Relaxed structures from a DFT study of a Si dangling bond (backed by three Si, a centre of the Pb family) near the interface of HfO2/SiO2 on Si(110)

They can include metastable forms and reference structures, such as a clean host or a free molecule. Learned potentials proposed many of the starting structures, and made any amorphous part.

A reaction's end (H5Hf34O130Si122, net moment 1 μB), relaxed in r2SCAN:
291
Lattice="10.8885 0 0 0 11.549 0 -0.6497 0.8591 35.8661" pbc="T T T"
Si 2.408 5.85 0.156
Si 6.717 7.969 0.249
Si 2.55 9.863 0.241
Si 6.764 3.956 0.332
Si 8.026 5.993 0.263
Si 1.186 7.907 0.308
Si 7.911 10.031 0.326
Si 1.235 0.225 0.547
Si 6.503 0.371 0.509
Si 8.107 2.045 0.503
Si 2.591 2.132 0.456
Si 1.112 3.939 0.522
Si 3.933 5.96 2.069
Si 5.313 7.905 2.174
Si 3.894 9.798 2.215
Si 5.362 4.066 2.261
Si 9.343 5.974 2.261
Si 10.732 7.91 2.273
Si 9.336 9.847 2.257
Si 5.189 0.203 2.389
Si 10.772 0.166 2.441
Si 9.442 2.095 2.404
Si 3.939 2.177 2.364
Si 10.703 4.052 2.433
Si 2.601 5.983 4.104
Si 6.648 0.183 4.232
Si 7.994 2.116 4.248
Si 6.669 4.069 4.218
Si 8.018 5.992 4.201
Si 1.198 7.888 4.2
Si 6.626 7.889 4.154
Si 2.577 9.791 4.193
Si 8.003 9.805 4.201
Si 1.255 0.183 4.296
Si 2.553 2.155 4.26
Si 1.216 4.085 4.296
Si 5.291 0.197 6.143
Si 5.296 4.06 6.13
Si 3.925 5.977 6.087
Si 9.37 5.985 6.134
Si 5.294 7.888 6.095
Si 10.752 7.892 6.144
Si 3.946 9.81 6.124
Si 9.37 9.808 6.135
Si 10.733 0.191 6.156
Si 3.944 2.134 6.152
Si 9.376 2.128 6.17
Si 10.734 4.065 6.214
Si 1.238 0.194 8.029
Si 8.005 5.978 8.044
Si 6.626 7.887 8.031
Si 6.643 0.202 8.064
Si 2.588 2.129 8.076
Si 8.011 2.129 8.1
Si 1.222 4.048 8.139
Si 6.647 4.051 8.062
Si 2.591 5.963 8.061
Si 1.241 7.903 8.058
Si 2.598 9.823 8.066
Si 7.989 9.81 8.057
Si 9.43 5.991 9.913
Si -0.174 11.734 9.873
Si 3.913 2.131 10.027
Si 9.416 2.125 10.009
Si 5.318 4.028 10.011
Si 3.925 5.934 10.029
Si -0.13 7.918 9.963
Si 5.258 7.888 9.954
Si 3.922 9.829 10.037
Si 9.366 9.819 9.968
Si 5.288 11.752 9.991
Si -0.136 4.064 10.082
Si 6.866 4.025 11.815
Si 8.089 6.002 11.797
Si 6.705 7.889 11.79
Si 1.142 11.734 11.761
Si 2.43 2.142 11.886
Si 1.234 7.87 11.88
Si 8.048 9.824 11.931
Si 6.688 11.773 11.878
Si 8.129 2.062 11.981
Si 2.547 5.946 11.98
Si 2.523 9.841 11.972
Si 1.07 4.05 12.143
Si 5.393 4.122 13.549
Si 5.193 0.398 13.629
Si 3.9 2.338 13.652
Si 5.367 8.028 13.681
Si -0.117 11.697 13.706
Si 4.07 6.03 13.786
Si 9.275 5.984 13.801
Si -0.096 7.774 13.787
Si 9.479 9.692 13.844
Si 4.077 9.941 13.757
Si 9.257 1.903 14.103
Si 10.469 3.995 14.154
O 1.229 11.794 14.714
H 8.282 6.191 14.895
O 6.306 8.355 14.993
O 3.249 2.872 15.105
O 5.622 4.002 15.23
O 0.82 7.745 15.187
O 3.499 5.545 15.29
O 8.697 9.39 15.273
O 8.263 1.499 15.386
O 3.777 9.771 15.381
O 0.259 4.242 15.668
Si 4.084 4.1 15.846
Si 7.215 9.306 15.923
O 6.766 10.884 16.015
Si 1.154 11.463 16.284
O 0.345 10.069 16.393
Si 7.63 0.602 16.6
H 4.059 1.219 16.563
Si 0.9 8.554 16.574
H 4.787 1.183 16.678
Si 3.385 9.881 16.922
O 0.409 1.112 17.009
O 2.543 11.259 17.065
Si -0.137 4.505 17.203
O 2.401 8.608 17.181
O 4.015 3.984 17.434
O 9.395 5.39 17.358
O 7.151 8.616 17.37
O 6.634 1.485 17.539
O 8.762 11.559 17.605
O -0.049 7.942 17.699
O 10.401 3.166 18.032
O 1.055 5.246 18.016
O 4.501 9.913 18.094
Si 0.453 1.918 18.39
O 7.036 5.913 18.621
Si 8.625 5.77 18.706
O 1.922 2.298 18.98
Si 6.549 1.832 19.126
O 8.959 7.349 19.16
Hf 6.841 7.957 19.174
Hf 3.648 3.727 19.344
Si 10.473 7.987 19.251
O 7.344 3.19 19.381
Hf 9.115 11.119 19.484
O -0.132 1.012 19.639
Si 1.236 5.531 19.624
O 5.024 2.08 19.732
O 4.764 7.913 19.67
Si 4.22 9.491 19.657
O 2.822 5.58 19.863
O 7.719 9.619 19.917
O 7.272 0.62 19.971
O 0.556 6.96 20.028
O 10.388 9.441 19.958
O 8.989 5.021 20.098
O 2.724 9.803 20.129
O 0.568 4.338 20.485
O 5.017 4.79 20.495
Hf 6.992 4.573 20.749
O 5.235 10.141 20.733
O 6.696 6.735 21.016
Hf 1.6 1.47 21.057
O 2.988 2.957 21.12
Hf 4.479 6.647 21.416
O 9.038 11.292 21.53
Hf 6.916 10.775 21.616
O 3.168 12.037 21.776
Hf 10.088 4.666 21.925
Hf 4.581 2.112 21.974
O 3.079 7.972 22.019
O 0.717 11.207 21.984
O 6.377 3.074 22.067
O 9.533 7.46 22.089
Hf 2.478 10.006 22.137
Hf 9.989 9.443 22.233
O 8.068 5.036 22.543
O 7.791 9.229 22.629
O 5.646 12.019 22.622
O 9.437 2.883 22.688
O 1.009 2.169 22.815
O 3.394 5.579 22.796
Hf 7.726 7.141 22.818
O 0.939 8.789 22.946
O 0.513 5.556 22.99
O 5.595 7.411 23.103
Hf 10.132 0.887 23.22
Hf 1.775 6.987 23.452
O 3.751 2.892 23.715
Hf 7.572 2.916 23.75
O 3.773 10.029 23.754
O 8.217 0.972 23.868
O 9.801 10.503 23.895
O 5.972 4.688 24.447
Hf 4.007 4.837 24.531
Hf 4.865 8.502 24.62
O 6.269 10.136 24.625
Hf 4.957 11.689 24.572
Hf 1.895 2.302 24.734
O 6.046 1.881 24.796
O 8.328 6.735 24.755
O 3.321 7.128 24.835
O 0.174 1.164 25.003
O 3.115 0.776 25.25
O 2.071 4.282 25.263
O 0.676 6.816 25.359
Hf 8.266 10.546 25.392
O 7.954 3.525 25.647
Hf 7.142 5.453 26.015
O 5.857 7.091 25.997
O 9.698 9.222 25.995
Hf 9.788 7.344 26.122
O 8.862 12.038 26.47
O 3.885 5.419 26.645
O 4.498 9.243 26.599
O 5.25 11.813 26.633
Hf 6.441 2.348 26.74
Hf 1.741 5.682 26.799
O 1.588 2.056 26.879
Hf -0.119 12.076 27.04
O 7.36 9.844 27.061
O 4.394 2.572 27.178
O 8.568 6.147 27.334
Hf 3.243 0.802 27.406
O 6.226 4.279 27.406
O 1.729 10.844 27.368
Hf 4.452 7.344 27.458
O 0.132 4.675 27.56
O 2.438 7.552 27.604
Hf 5.72 10.213 27.917
O -0.134 7.422 27.986
Hf 1.113 9.048 28.259
Hf 4.386 4.184 28.415
O 6.803 1.637 28.518
O -0.444 1.76 28.479
O 2.447 4.563 28.47
O -0.516 10.458 28.456
Hf 1.027 3.048 28.695
O 5.353 8.506 28.935
Hf 9.764 5.677 28.977
O 4.893 6.062 29.026
O 4.285 11.443 29.013
O 2.625 1.841 29.257
O 8.248 4.625 29.727
O 8.022 11.288 29.654
Si 9.492 10.633 29.816
Si 7.3 1.158 29.966
O 0.187 4.343 30.125
O 1.73 8.98 30.07
O 4.683 3.297 30.303
O 9.196 9.157 30.302
Hf 4.097 1.145 30.588
O 8.337 2.191 30.622
Hf 5.353 7.218 30.633
O 9.745 6.736 30.652
O 6.022 0.914 30.918
O -0.485 11.468 30.853
O 7.221 7.528 31.041
Si 8.168 3.741 31.07
Si 8.782 7.897 31.198
O 3.987 8.403 31.366
Si 2.392 8.484 31.481
O 0.424 2.302 31.613
Si 0.051 3.888 31.695
Si 5.187 4.043 31.706
O 4.821 5.591 31.707
O 6.784 3.897 31.881
O 1.801 7.026 31.875
Si -0.229 0.886 32.106
O 9.389 4.075 32.109
O 3.28 11.762 32.107
O 1.107 4.646 32.652
O 9 8.35 32.739
O 1.985 9.492 32.667
O 4.417 3.09 32.797
O 9.278 1.109 32.911
Si 2.271 11.014 33.126
O 0.848 11.77 33.094
Si 1.294 6.19 33.152
O -0.173 6.628 33.639
Si 9.589 7.686 34.066
Si 4.355 3.05 34.429
O 2.281 6.407 34.444
Si 8.968 1.153 34.488
O 2.75 10.943 34.686
O 8.143 2.492 34.902
O 2.812 3.06 34.91
O 5.118 4.402 34.93
O 8.431 6.886 34.864
H 5.159 8.801 34.928
O 8.193 11.328 34.889
O 5.04 1.682 34.985
O -0.623 8.837 34.985
O -0.501 1.268 35.213
H -0.486 4.623 35.253

A reaction's end (H5Hf34O130Si122, net moment 1 μB), relaxed in r2SCAN:
291
Lattice="10.8885 0 0 0 11.549 0 -0.6497 0.8591 35.8661" pbc="T T T"
Si 2.409 5.85 0.155
Si 6.718 7.97 0.245
Si 2.551 9.863 0.239
Si 6.765 3.956 0.33
Si 8.027 5.994 0.259
Si 1.189 7.907 0.306
Si 7.913 10.031 0.325
Si 1.236 0.225 0.547
Si 6.505 0.37 0.508
Si 8.107 2.045 0.504
Si 2.592 2.132 0.455
Si 1.113 3.938 0.52
Si 3.935 5.96 2.068
Si 5.314 7.905 2.17
Si 3.895 9.798 2.212
Si 5.363 4.066 2.26
Si 9.344 5.975 2.257
Si 10.734 7.91 2.272
Si 9.339 9.847 2.255
Si 5.19 0.203 2.386
Si 10.773 0.167 2.439
Si 9.444 2.096 2.405
Si 3.94 2.178 2.362
Si 10.704 4.052 2.43
Si 2.602 5.983 4.103
Si 6.627 7.89 4.149
Si 6.651 0.183 4.227
Si 7.997 2.116 4.249
Si 6.672 4.069 4.215
Si 8.019 5.993 4.198
Si 1.199 7.889 4.199
Si 2.577 9.792 4.189
Si 8.005 9.805 4.198
Si 1.256 0.184 4.294
Si 2.555 2.156 4.257
Si 1.216 4.086 4.293
Si 5.294 0.198 6.136
Si 3.949 2.135 6.147
Si 5.303 4.061 6.129
Si 3.93 5.975 6.083
Si 9.371 5.986 6.13
Si 5.293 7.89 6.087
Si 10.752 7.891 6.143
Si 3.947 9.813 6.118
Si 9.37 9.811 6.134
Si 10.733 0.193 6.153
Si 9.377 2.129 6.174
Si 10.736 4.066 6.211
Si 1.239 0.197 8.025
Si 8.007 5.987 8.041
Si 1.25 7.892 8.05
Si 6.625 7.892 8.019
Si 6.642 0.208 8.064
Si 2.593 2.129 8.07
Si 8.012 2.133 8.108
Si 1.225 4.046 8.134
Si 6.652 4.056 8.064
Si 2.601 5.957 8.058
Si 2.594 9.82 8.057
Si 7.989 9.813 8.057
Si 9.433 5.998 9.91
Si 5.265 7.891 9.944
Si 9.397 9.809 9.946
Si -0.175 11.74 9.868
Si 3.906 2.145 10.028
Si 9.407 2.128 10.028
Si 5.322 4.03 10.012
Si 3.934 5.938 10.03
Si -0.101 7.914 9.964
Si 3.916 9.824 10.025
Si 5.265 11.748 9.98
Si -0.144 4.074 10.07
Si 6.764 11.688 11.749
Si 6.836 4.003 11.84
Si 8.093 5.97 11.796
Si 6.741 7.873 11.756
Si 1.139 11.749 11.753
Si 2.385 2.183 11.854
Si 1.275 7.9 11.885
Si 8.106 9.782 11.914
Si 8.099 2.034 12.001
Si 2.566 5.97 11.988
Si 2.564 9.882 11.984
Si 1.051 4.092 12.126
Si 5.338 4.148 13.561
Si 5.437 8.087 13.646
Si 3.739 2.454 13.68
Si -0.108 11.723 13.706
Si 9.29 6.003 13.794
Si 4.096 6.117 13.793
Si -0.055 7.778 13.787
Si 9.528 9.693 13.846
Si 4.123 9.985 13.795
H 6.354 0.871 14.094
Si 9.248 1.911 14.12
Si 10.463 4.008 14.147
Si 4.922 0.585 14.316
O 1.256 11.854 14.686
H 8.308 6.226 14.894
O 6.389 8.348 14.959
O 3.09 3.064 15.114
O 5.555 4.004 15.24
O 0.832 7.75 15.206
O 3.546 5.691 15.323
O 8.782 9.353 15.287
O 8.286 1.524 15.433
O 3.742 9.534 15.366
O 0.25 4.257 15.66
H 4.695 0.641 15.783
Si 4.027 4.203 15.863
Si 7.296 9.265 15.924
O 6.853 10.836 16.023
Si 1.24 11.495 16.252
O 0.413 10.111 16.36
Si 7.626 0.602 16.618
Si 0.891 8.579 16.584
Si 3.404 9.825 16.905
O 2.675 11.278 16.946
O 0.494 1.11 17.026
Si -0.135 4.51 17.198
O 2.361 8.624 17.266
O 3.982 4.038 17.448
O 9.395 5.39 17.363
O 7.197 8.561 17.36
O 6.545 1.424 17.527
O 8.775 11.618 17.634
O -0.12 8.009 17.68
O 10.417 3.162 18.018
O 1.055 5.263 18.005
O 4.518 9.871 18.082
Si 0.472 1.923 18.398
O 7.034 5.904 18.624
Si 8.623 5.762 18.711
O 1.932 2.312 19.003
Si 6.51 1.812 19.109
O 8.956 7.335 19.188
Hf 6.841 7.951 19.175
Si 10.455 8.006 19.244
O 7.299 3.18 19.342
Hf 3.637 3.731 19.356
Hf 9.114 11.138 19.501
O -0.122 1.022 19.646
Si 1.239 5.554 19.612
O 4.994 2.068 19.737
O 4.763 7.9 19.677
Si 4.216 9.476 19.652
O 2.822 5.59 19.867
O 7.713 9.627 19.897
O 7.255 0.623 19.973
O 0.571 6.994 19.995
O 10.373 9.452 19.97
O 8.98 4.991 20.092
O 2.725 9.806 20.125
O 0.563 4.369 20.476
O 5.011 4.782 20.509
Hf 6.987 4.556 20.736
O 5.229 10.134 20.726
O 6.696 6.724 21.013
Hf 1.601 1.473 21.071
O 2.982 2.966 21.144
Hf 4.479 6.642 21.42
O 9.027 11.3 21.54
Hf 6.905 10.769 21.609
O 3.168 12.036 21.782
Hf 10.086 4.665 21.926
Hf 4.579 2.111 21.979
O 3.079 7.97 22.02
O 0.715 11.206 21.989
O 6.383 3.06 22.059
O 9.538 7.45 22.089
Hf 2.478 10.002 22.137
Hf 9.986 9.438 22.234
O 8.066 5.028 22.538
O 7.787 9.217 22.607
O 5.647 12.013 22.624
O 9.438 2.877 22.682
O 1.007 2.169 22.827
O 3.39 5.578 22.802
Hf 7.726 7.132 22.812
O 0.937 8.786 22.945
O 0.512 5.553 22.992
O 5.597 7.409 23.102
Hf 10.13 0.884 23.229
Hf 1.774 6.984 23.455
O 3.751 2.89 23.724
Hf 7.573 2.917 23.748
O 3.776 10.028 23.752
O 8.224 0.98 23.89
O 9.789 10.497 23.895
O 5.973 4.688 24.443
Hf 4.007 4.834 24.535
Hf 4.868 8.5 24.62
O 6.277 10.133 24.626
Hf 4.963 11.686 24.575
Hf 1.898 2.298 24.742
O 6.043 1.883 24.793
O 8.33 6.738 24.752
O 3.322 7.131 24.837
O 0.178 1.153 25.01
O 3.12 0.772 25.256
O 2.07 4.28 25.269
O 0.677 6.814 25.361
Hf 8.269 10.547 25.402
O 7.955 3.526 25.645
Hf 7.145 5.454 26.011
O 5.858 7.09 25.996
O 9.708 9.227 26.003
Hf 9.79 7.347 26.121
O 8.864 12.036 26.485
O 3.885 5.418 26.646
O 4.501 9.244 26.6
O 5.263 11.814 26.636
Hf 6.443 2.349 26.738
Hf 1.74 5.681 26.802
O 1.59 2.053 26.884
Hf -0.115 12.072 27.047
O 7.364 9.833 27.066
O 4.395 2.571 27.176
O 8.571 6.146 27.332
Hf 3.248 0.8 27.41
O 6.225 4.282 27.401
O 1.733 10.843 27.374
Hf 4.454 7.343 27.458
O 0.133 4.669 27.563
O 2.441 7.551 27.605
Hf 5.724 10.208 27.919
O -0.129 7.417 27.985
Hf 1.115 9.045 28.259
Hf 4.389 4.182 28.414
O 6.802 1.657 28.523
O -0.438 1.756 28.488
O 2.45 4.561 28.473
O -0.513 10.452 28.462
Hf 1.03 3.046 28.7
O 5.355 8.503 28.937
Hf 9.766 5.677 28.975
O 4.894 6.061 29.026
O 4.292 11.442 29.015
O 2.631 1.839 29.26
O 8.024 11.298 29.641
O 8.248 4.627 29.729
Si 9.487 10.633 29.815
Si 7.302 1.165 29.966
O 0.188 4.345 30.127
O 1.729 8.978 30.071
O 4.686 3.296 30.303
O 9.17 9.161 30.3
Hf 4.102 1.145 30.589
O 8.34 2.194 30.627
O 9.747 6.742 30.648
Hf 5.351 7.215 30.634
O 6.027 0.914 30.921
O -0.491 11.462 30.858
Si 8.17 3.744 31.073
O 7.219 7.516 31.051
Si 8.778 7.896 31.199
O 3.988 8.403 31.367
Si 2.392 8.483 31.482
O 0.422 2.301 31.609
Si 0.051 3.888 31.695
Si 5.188 4.043 31.706
O 4.816 5.589 31.708
O 6.785 3.901 31.883
O 1.802 7.024 31.875
Si -0.23 0.885 32.105
O 9.391 4.078 32.111
O 3.282 11.76 32.106
O 1.109 4.644 32.654
O 9.005 8.351 32.737
O 1.984 9.491 32.668
O 4.418 3.087 32.796
O 9.278 1.112 32.912
Si 2.271 11.014 33.125
O 0.849 11.772 33.092
Si 1.296 6.188 33.153
O -0.17 6.627 33.64
Si 9.592 7.685 34.065
Si 4.356 3.048 34.427
O 2.284 6.406 34.444
Si 8.969 1.154 34.489
O 2.751 10.944 34.685
O 8.144 2.493 34.904
O 2.813 3.058 34.909
O 5.119 4.4 34.928
O 8.432 6.886 34.861
H 5.161 8.802 34.924
O 8.195 11.328 34.888
O 5.042 1.681 34.983
O -0.622 8.836 34.984
O -0.499 1.269 35.213
H -0.486 4.622 35.25

A reaction's end (H5Hf34O130Si122, net moment 1 μB), relaxed in r2SCAN:
291
Lattice="10.8885 0 0 0 11.549 0 -0.6497 0.8591 35.8661" pbc="T T T"
Si 2.409 5.846 0.152
Si 6.718 7.965 0.245
Si 2.551 9.859 0.237
Si 6.766 3.952 0.328
Si 8.027 5.99 0.258
Si 1.188 7.903 0.304
Si 7.912 10.027 0.322
Si 1.236 0.221 0.544
Si 6.505 0.367 0.505
Si 8.108 2.041 0.499
Si 2.592 2.128 0.453
Si 1.113 3.935 0.519
Si 3.935 5.956 2.065
Si 5.314 7.901 2.171
Si 3.895 9.794 2.211
Si 5.363 4.061 2.258
Si 9.344 5.97 2.257
Si 10.733 7.906 2.27
Si 9.337 9.843 2.253
Si 5.19 0.199 2.385
Si 10.773 0.162 2.437
Si 9.444 2.091 2.4
Si 3.94 2.173 2.36
Si 10.704 4.048 2.43
Si 2.602 5.979 4.101
Si 6.649 0.179 4.229
Si 7.996 2.112 4.244
Si 6.67 4.065 4.214
Si 8.019 5.988 4.197
Si 1.199 7.884 4.197
Si 6.627 7.885 4.151
Si 2.579 9.787 4.189
Si 8.004 9.8 4.197
Si 1.257 0.179 4.293
Si 2.554 2.151 4.256
Si 1.217 4.081 4.293
Si 5.292 0.193 6.139
Si 3.945 2.13 6.148
Si 5.298 4.056 6.127
Si 3.926 5.973 6.083
Si 9.371 5.981 6.13
Si 5.295 7.884 6.092
Si 10.754 7.888 6.141
Si 3.948 9.806 6.12
Si 9.371 9.804 6.131
Si 10.734 0.188 6.152
Si 9.378 2.124 6.167
Si 10.736 4.061 6.21
Si 8.006 5.974 8.041
Si 6.627 7.883 8.028
Si 1.24 11.739 8.026
Si 6.644 0.198 8.06
Si 2.59 2.125 8.073
Si 8.012 2.125 8.096
Si 1.224 4.045 8.135
Si 6.648 4.046 8.059
Si 2.592 5.959 8.057
Si 1.243 7.899 8.055
Si 2.6 9.819 8.063
Si 7.99 9.806 8.053
Si 9.432 5.987 9.909
Si -0.173 11.73 9.87
Si 3.914 2.127 10.024
Si 9.418 2.121 10.005
Si 5.32 4.024 10.008
Si 3.927 5.93 10.025
Si -0.128 7.914 9.96
Si 5.26 7.884 9.951
Si 3.923 9.825 10.034
Si 9.367 9.815 9.965
Si 5.29 11.748 9.987
Si -0.135 4.06 10.079
Si 6.868 4.021 11.812
Si 8.091 5.999 11.793
Si 6.706 7.885 11.787
Si 1.143 11.73 11.758
Si 2.431 2.138 11.883
Si 1.235 7.866 11.877
Si 8.049 9.82 11.928
Si 6.69 11.769 11.874
Si 8.13 2.058 11.977
Si 2.548 5.942 11.977
Si 2.525 9.837 11.968
Si 1.071 4.046 12.139
Si 5.396 4.118 13.546
Si 5.195 0.394 13.624
Si 3.902 2.335 13.648
Si 5.369 8.024 13.678
Si -0.115 11.694 13.703
Si 4.072 6.026 13.783
Si 9.277 5.98 13.798
Si -0.094 7.77 13.784
Si 9.481 9.688 13.841
Si 4.079 9.938 13.754
Si 9.258 1.899 14.099
Si 10.47 3.991 14.15
O 1.23 11.792 14.711
H 8.283 6.188 14.891
O 6.307 8.35 14.99
O 3.252 2.868 15.102
O 5.624 3.999 15.227
O 0.822 7.741 15.184
O 3.501 5.541 15.287
O 8.698 9.386 15.269
O 8.264 1.494 15.383
O 3.778 9.768 15.378
O 0.261 4.238 15.664
Si 4.085 4.097 15.843
Si 7.217 9.302 15.919
O 6.767 10.88 16.012
Si 1.155 11.46 16.281
O 0.347 10.065 16.388
H 4.064 1.215 16.543
Si 7.631 0.598 16.597
Si 0.901 8.55 16.57
H 4.788 1.172 16.675
Si 3.386 9.878 16.919
O 0.409 1.107 17.008
O 2.544 11.256 17.062
Si -0.136 4.501 17.199
O 2.403 8.605 17.178
O 4.017 3.98 17.431
O 9.396 5.386 17.355
O 7.153 8.612 17.367
O 6.635 1.48 17.537
O 8.763 11.555 17.603
O -0.048 7.94 17.696
O 10.401 3.162 18.029
O 1.056 5.242 18.012
O 4.503 9.91 18.091
Si 0.454 1.914 18.387
O 7.037 5.909 18.618
Si 8.627 5.767 18.703
O 1.923 2.294 18.977
Si 6.55 1.828 19.123
O 8.961 7.346 19.156
Hf 6.843 7.953 19.171
Si 10.474 7.984 19.248
Hf 3.65 3.724 19.341
O 7.345 3.186 19.378
Hf 9.117 11.115 19.482
O -0.132 1.009 19.637
Si 1.237 5.527 19.62
O 5.025 2.076 19.73
O 4.766 7.91 19.667
Si 4.222 9.488 19.655
O 2.823 5.575 19.859
O 7.721 9.615 19.915
O 7.273 0.616 19.969
O 0.558 6.957 20.024
O 10.389 9.438 19.955
O 8.99 5.017 20.094
O 2.726 9.8 20.126
O 0.568 4.334 20.481
O 5.018 4.787 20.492
Hf 6.993 4.57 20.746
O 5.237 10.138 20.73
O 6.698 6.732 21.012
Hf 1.601 1.467 21.054
O 2.989 2.954 21.117
Hf 4.481 6.645 21.414
O 9.039 11.288 21.527
Hf 6.917 10.771 21.615
O 3.169 12.034 21.773
Hf 10.089 4.662 21.922
Hf 4.582 2.108 21.971
O 3.081 7.968 22.016
O 0.718 11.204 21.981
O 6.378 3.07 22.064
O 9.534 7.456 22.085
Hf 2.479 10.002 22.134
Hf 9.991 9.439 22.231
O 8.069 5.032 22.539
O 7.793 9.225 22.628
O 5.647 12.015 22.619
O 9.437 2.879 22.685
O 1.01 2.167 22.811
O 3.395 5.576 22.792
Hf 7.728 7.137 22.815
O 0.94 8.785 22.943
O 0.514 5.552 22.986
O 5.597 7.408 23.1
Hf 10.133 0.883 23.217
Hf 1.776 6.983 23.449
O 3.752 2.889 23.712
Hf 7.572 2.912 23.747
O 3.773 10.026 23.751
O 8.218 0.968 23.863
O 9.803 10.501 23.893
O 5.974 4.683 24.444
Hf 4.008 4.834 24.528
Hf 4.867 8.499 24.617
O 6.27 10.133 24.622
Hf 4.957 11.686 24.569
Hf 1.896 2.299 24.73
O 6.046 1.877 24.793
O 8.33 6.729 24.751
O 3.323 7.124 24.831
O 0.175 1.162 24.999
O 3.115 0.773 25.247
O 2.073 4.279 25.26
O 0.678 6.813 25.355
Hf 8.266 10.543 25.388
O 7.955 3.521 25.644
Hf 7.144 5.449 26.012
O 5.859 7.088 25.993
O 9.696 9.217 25.99
Hf 9.789 7.34 26.118
O 8.863 12.035 26.465
O 3.887 5.415 26.642
O 4.499 9.239 26.596
O 5.25 11.809 26.63
Hf 6.442 2.344 26.737
Hf 1.742 5.679 26.795
O 1.589 2.053 26.876
Hf -0.118 12.073 27.036
O 7.361 9.843 27.058
O 4.394 2.569 27.174
O 8.569 6.143 27.331
Hf 3.244 0.798 27.403
O 6.228 4.275 27.403
O 1.73 10.841 27.364
Hf 4.454 7.34 27.455
O 0.133 4.672 27.556
O 2.44 7.548 27.6
Hf 5.721 10.209 27.914
O -0.132 7.419 27.982
Hf 1.115 9.044 28.255
Hf 4.388 4.18 28.411
O 6.803 1.633 28.515
O -0.442 1.757 28.476
O 2.449 4.56 28.467
O -0.515 10.454 28.452
Hf 1.028 3.045 28.691
O 5.355 8.502 28.932
Hf 9.766 5.674 28.973
O 4.894 6.058 29.023
O 4.285 11.439 29.01
O 2.627 1.838 29.254
O 8.249 4.622 29.724
O 8.024 11.286 29.65
Si 9.493 10.63 29.812
Si 7.301 1.155 29.963
O 0.188 4.339 30.122
O 1.731 8.976 30.066
O 4.684 3.294 30.299
O 9.195 9.154 30.297
Hf 4.098 1.142 30.584
O 8.338 2.188 30.619
O 9.747 6.734 30.649
Hf 5.354 7.214 30.629
O -0.483 11.463 30.85
O 6.024 0.91 30.916
O 7.222 7.523 31.039
Si 8.169 3.738 31.067
Si 8.783 7.894 31.195
O 3.989 8.4 31.362
Si 2.393 8.48 31.477
O 0.425 2.299 31.609
Si 0.051 3.885 31.691
Si 5.188 4.04 31.702
O 4.822 5.588 31.703
O 6.786 3.894 31.878
O 1.802 7.023 31.871
Si -0.228 0.882 32.102
O 9.391 4.071 32.105
O 3.281 11.759 32.103
O 1.108 4.643 32.648
O 9.003 8.348 32.734
O 1.986 9.489 32.663
O 4.418 3.086 32.794
O 9.279 1.105 32.907
Si 1.295 6.187 33.148
Si 2.272 11.011 33.123
O 0.849 11.767 33.09
O -0.172 6.625 33.635
Si 9.591 7.682 34.062
Si 4.356 3.046 34.425
O 2.282 6.404 34.44
Si 8.969 1.149 34.484
O 2.752 10.939 34.682
O 8.144 2.488 34.898
O 2.813 3.056 34.906
O 5.119 4.398 34.926
O 8.432 6.883 34.859
H 5.16 8.797 34.925
O 8.194 11.324 34.884
O 5.041 1.679 34.981
O -0.622 8.833 34.981
O -0.5 1.264 35.21
H -0.486 4.619 35.249
